Relaxed structures: GaAs/Ge on In0.25Ga0.75As(110)

Each layer is strained to the substrate's lattice, and an alloy is one quasirandom cell.

A superlattice of the two layers (As8Ga8Ge16), relaxed in r2SCAN:
32
Lattice="4.0729 0 0 0 5.76 0 0 0 31.6938" pbc="T T T"
As 2.036 4.292 1.004
Ga 0 5.733 0.97
As 0 1.391 2.98
Ga 2.036 2.81 2.971
As 2.036 4.287 4.939
Ga 0 5.707 4.957
As 0 1.414 6.931
Ga 2.036 2.833 6.922
As 2.036 4.294 8.897
Ga 0 5.713 8.905
As 0 1.407 10.888
Ga 2.036 2.828 10.871
As 2.036 4.271 12.849
Ga 0 5.69 12.857
As 0 1.412 14.825
Ga 2.036 2.854 14.86
Ge 2.036 4.344 16.799
Ge 0 0.003 16.851
Ge 0 1.511 18.799
Ge 2.036 2.933 18.812
Ge 0 0.039 20.781
Ge 2.036 4.376 20.798
Ge 0 1.492 22.768
Ge 2.036 2.915 22.778
Ge 0 0.035 24.75
Ge 2.036 4.372 24.761
Ge 0 1.496 26.73
Ge 2.036 2.918 26.747
Ge 0 0.053 28.714
Ge 2.036 4.391 28.727
Ge 0 1.464 30.727
Ge 2.036 2.882 30.674
